Relaxed crystal structures

Zn2Ti3O8 (P63mc), relaxed in r2SCAN+rVV10:
{"group": "P6_3mc", "cell": {"a": 5.907, "c": 9.277}, "sites": [["Zn", "2b", "1/3", "2/3", 0], ["Zn", "2b", "1/3", "2/3", 0.387], ["Ti", "6c", 0.1624, 0.8376, 0.6736], ["O", "2a", 0, 0, 0.0648], ["O", "2b", "1/3", "2/3", 0.7849], ["O", "6c", 0.1621, 0.8379, 0.274], ["O", "6c", 0.4825, 0.5175, 0.551]]}

ZnReSbO7 (P-3), relaxed in r2SCAN+rVV10:
{"group": "P-3", "cell": {"a": 5.189, "c": 11.528}, "sites": [["Zn", "2c", 0, 0, 0.1919], ["Sb", "2d", "1/3", "2/3", -0.0021], ["Re", "2d", "1/3", "2/3", 0.3529], ["O", "6g", 0.3536, -0.0016, 0.0928], ["O", "6g", 0.2873, 0.3316, 0.3012], ["O", "2d", "1/3", "2/3", 0.5005]]}

BiZnReO7 (P-3), relaxed in r2SCAN+rVV10:
{"group": "P-3", "cell": {"a": 5.396, "c": 11.329}, "sites": [["Zn", "2c", 0, 0, 0.1979], ["Bi", "2d", "1/3", "2/3", -0.0036], ["Re", "2d", "1/3", "2/3", 0.3584], ["O", "6g", 0.3417, -0.0021, 0.1003], ["O", "6g", 0.2641, 0.3343, 0.3072], ["O", "2d", "1/3", "2/3", 0.5087]]}

Zn2PdRe2TeO14 (P-31c), relaxed in r2SCAN+rVV10:
{"group": "P-31c", "cell": {"a": 5.118, "c": 23.07}, "sites": [["Zn", "4e", 0, 0, 0.3447], ["Pd", "2c", "1/3", "2/3", 0.25], ["Te", "2d", "2/3", "1/3", 0.25], ["Re", "4f", "1/3", "2/3", 0.4253], ["O", "12i", 0.3575, 0.0083, 0.2959], ["O", "12i", 0.2945, 0.3303, 0.3994], ["O", "4f", "1/3", "2/3", 0.4991]]}

PbZn2Re2TeO14 (P-31c), relaxed in r2SCAN+rVV10:
{"group": "P-31c", "cell": {"a": 5.332, "c": 22.53}, "sites": [["Zn", "4e", 0, 0, 0.3464], ["Pb", "2c", "1/3", "2/3", 0.25], ["Te", "2d", "2/3", "1/3", 0.25], ["Re", "4f", "1/3", "2/3", 0.4285], ["O", "12i", 0.3656, 0.0326, 0.2983], ["O", "12i", 0.2652, 0.333, 0.4018], ["O", "4f", "1/3", "2/3", 0.5042]]}

Zn4Re2Te3O20 (P-3), relaxed in r2SCAN+rVV10:
{"group": "P-3", "cell": {"a": 5.135, "c": 15.788}, "sites": [["Zn", "2c", 0, 0, 0.2736], ["Zn", "2d", "1/3", "2/3", 0.1423], ["Te", "1a", 0, 0, 0], ["Te", "2d", "2/3", "1/3", 0.1442], ["Re", "2d", "1/3", "2/3", 0.3916], ["O", "6g", 0.3368, 0.0257, 0.0659], ["O", "6g", 0.3565, 0.3423, 0.2021], ["O", "6g", 0.0386, 0.3306, 0.3537], ["O", "2d", "1/3", "2/3", 0.4994]]}

Zn4Re2Te3O20 (P-3), relaxed in r2SCAN+rVV10:
{"group": "P-3", "cell": {"a": 5.083, "c": 16.117}, "sites": [["Zn", "2c", 0, 0, 0.2173], ["Zn", "2d", "1/3", "2/3", 0.2709], ["Te", "1a", 0, 0, 0], ["Te", "2d", "2/3", "1/3", 0.1346], ["Re", "2d", "2/3", "1/3", 0.3869], ["O", "6g", 0.3298, 0.0357, 0.0675], ["O", "6g", 0.376, 0.3588, 0.2034], ["O", "6g", -0.0042, 0.3419, 0.3519], ["O", "2d", "2/3", "1/3", 0.4921]]}

Mg4Re2Te3O20 (P-3), relaxed in r2SCAN+rVV10:
{"group": "P-3", "cell": {"a": 5.081, "c": 15.775}, "sites": [["Mg", "2c", 0, 0, 0.2495], ["Mg", "2d", "1/3", "2/3", 0.2579], ["Te", "1a", 0, 0, 0], ["Te", "2d", "2/3", "1/3", 0.1356], ["Re", "2d", "2/3", "1/3", 0.3832], ["O", "6g", 0.3325, 0.0332, 0.0676], ["O", "6g", 0.37, 0.3429, 0.2069], ["O", "6g", -0.0057, 0.3295, 0.3512], ["O", "2d", "2/3", "1/3", 0.4905]]}

Zn2AuRe2SbO14 (P-31c), relaxed in r2SCAN+rVV10:
{"group": "P-31c", "cell": {"a": 5.177, "c": 22.986}, "sites": [["Zn", "4e", 0, 0, 0.3454], ["Au", "2c", "1/3", "2/3", 0.25], ["Sb", "2d", "2/3", "1/3", 0.25], ["Re", "4f", "1/3", "2/3", 0.4258], ["O", "12i", 0.3512, 0.0014, 0.2966], ["O", "12i", 0.2895, 0.3312, 0.4001], ["O", "4f", "1/3", "2/3", 0.4998]]}

Zn2ReAs3O13 (P-3), relaxed in r2SCAN+rVV10:
{"group": "P-3", "cell": {"a": 4.811, "c": 20.862}, "sites": [["Zn", "2c", 0, 0, 0.1069], ["Zn", "2c", 0, 0, 0.3194], ["As", "2d", "1/3", "2/3", 0], ["As", "2d", "1/3", "2/3", 0.2136], ["As", "2d", "2/3", "1/3", 0.2143], ["Re", "2d", "1/3", "2/3", 0.4133], ["O", "6g", 0.3644, -0.0001, 0.0482], ["O", "6g", 0.3634, 0.3629, 0.1658], ["O", "6g", 0.3675, -0.0007, 0.2625], ["O", "6g", 0.3198, 0.3242, 0.3831], ["O", "2d", "1/3", "2/3", 0.4948]]}

Zn4Re2Te5O26 (P-3), relaxed in r2SCAN+rVV10:
{"group": "P-3", "cell": {"a": 5.058, "c": 20.43}, "sites": [["Zn", "2d", "2/3", "1/3", 0.276], ["Zn", "2c", 0, 0, 0.3195], ["Te", "1a", 0, 0, 0], ["Te", "2d", "2/3", "1/3", 0.1043], ["Te", "2d", "1/3", "2/3", 0.2111], ["Re", "2d", "1/3", "2/3", 0.412], ["O", "6g", 0.3331, 0.0375, 0.0523], ["O", "6g", 0.3725, 0.3687, 0.158], ["O", "6g", 0.3067, -0.0429, 0.2655], ["O", "6g", 0.3195, 0.3341, 0.3841], ["O", "2d", "1/3", "2/3", 0.4951]]}

Zn4Re2Te5O26 (P-3), relaxed in HSEsol:
{"group": "P-3", "cell": {"a": 5.05, "c": 20.711}, "sites": [["Zn", "2d", "2/3", "1/3", 0.266], ["Zn", "2c", 0, 0, 0.314], ["Te", "1a", 0, 0, 0], ["Te", "2d", "2/3", "1/3", 0.1021], ["Te", "2d", "1/3", "2/3", 0.2072], ["Re", "2d", "1/3", "2/3", 0.4053], ["O", "6g", 0.3331, 0.0468, 0.0511], ["O", "6g", 0.3818, 0.3782, 0.1547], ["O", "6g", 0.3062, -0.0443, 0.2598], ["O", "6g", 0.3148, 0.3349, 0.3777], ["O", "2d", "1/3", "2/3", 0.4863]]}

Zn4Re2Te5O26 (R-3), relaxed in r2SCAN+rVV10:
{"group": "R-3", "cell": {"a": 5.087, "c": 60.556}, "sites": [["Zn", "6c", 0, 0, 0.0724], ["Zn", "6c", 0, 0, 0.4406], ["Te", "3a", 0, 0, 0], ["Te", "6c", 0, 0, 0.3686], ["Te", "6c", 0, 0, 0.2603], ["Re", "6c", 0, 0, 0.1381], ["O", "18f", 0.665, 0.9597, 0.0175], ["O", "18f", 0.3612, 0.0067, 0.0523], ["O", "18f", 0.6737, 0.0201, 0.0882], ["O", "18f", 0.6636, 0.699, 0.1281], ["O", "6c", 0, 0, 0.1662]]}

ZnVReO7 (P-3), relaxed in r2SCAN+rVV10:
{"group": "P-3", "cell": {"a": 4.942, "c": 11.708}, "sites": [["Zn", "2c", 0, 0, 0.1847], ["V", "2d", "1/3", "2/3", -0.0283], ["Re", "2d", "1/3", "2/3", 0.3475], ["O", "6g", 0.3596, 0.0044, 0.0879], ["O", "6g", 0.3122, 0.3273, 0.2957], ["O", "2d", "1/3", "2/3", 0.4927]]}

Zn2NiRe2TeO14 (P-31c), relaxed in r2SCAN+rVV10:
{"group": "P-31c", "cell": {"a": 4.974, "c": 23.386}, "sites": [["Zn", "4e", 0, 0, 0.343], ["Ni", "2c", "1/3", "2/3", 0.25], ["Te", "2d", "2/3", "1/3", 0.25], ["Re", "4f", "1/3", "2/3", 0.4241], ["O", "12i", 0.3549, -0.0095, 0.2942], ["O", "12i", 0.3084, 0.3272, 0.3984], ["O", "4f", "1/3", "2/3", 0.4968]]}

Zn2NiRe2TeO14 (P-31c), relaxed in HSEsol:
{"group": "P-31c", "cell": {"a": 4.947, "c": 24.062}, "sites": [["Zn", "4e", 0, 0, 0.3405], ["Ni", "2c", "1/3", "2/3", 0.25], ["Te", "2d", "2/3", "1/3", 0.25], ["Re", "4f", "1/3", "2/3", 0.4194], ["O", "12i", 0.3563, -0.0104, 0.2922], ["O", "12i", 0.3073, 0.3281, 0.3945], ["O", "4f", "1/3", "2/3", 0.4892]]}

Zn2NiWRe2O14 (P-31c), relaxed in r2SCAN+rVV10:
{"group": "P-31c", "cell": {"a": 4.957, "c": 23.418}, "sites": [["Zn", "4e", 0, 0, 0.3429], ["Ni", "2c", "1/3", "2/3", 0.25], ["W", "2d", "2/3", "1/3", 0.25], ["Re", "4f", "1/3", "2/3", 0.4238], ["O", "12i", 0.3567, -0.0069, 0.294], ["O", "12i", 0.3111, 0.3273, 0.3981], ["O", "4f", "1/3", "2/3", 0.4964]]}

Zn2NiRe2TeO14 (P-3), relaxed in r2SCAN+rVV10:
{"group": "P-3", "cell": {"a": 4.972, "c": 23.4}, "sites": [["Zn", "1a", 0, 0, 0], ["Zn", "2c", 0, 0, 0.187], ["Zn", "1b", 0, 0, 0.5], ["Ni", "2d", "1/3", "2/3", 0.0943], ["Te", "2d", "2/3", "1/3", 0.094], ["Re", "2d", "1/3", "2/3", 0.2681], ["Re", "2d", "2/3", "1/3", 0.4205], ["O", "6g", 0.0101, 0.6494, 0.0504], ["O", "6g", 0.3565, -0.0094, 0.1385], ["O", "6g", 0.3083, 0.327, 0.2424], ["O", "6g", 0.6846, 0.6696, 0.4463], ["O", "2d", "1/3", "2/3", 0.3408], ["O", "2d", "2/3", "1/3", 0.3479]]}
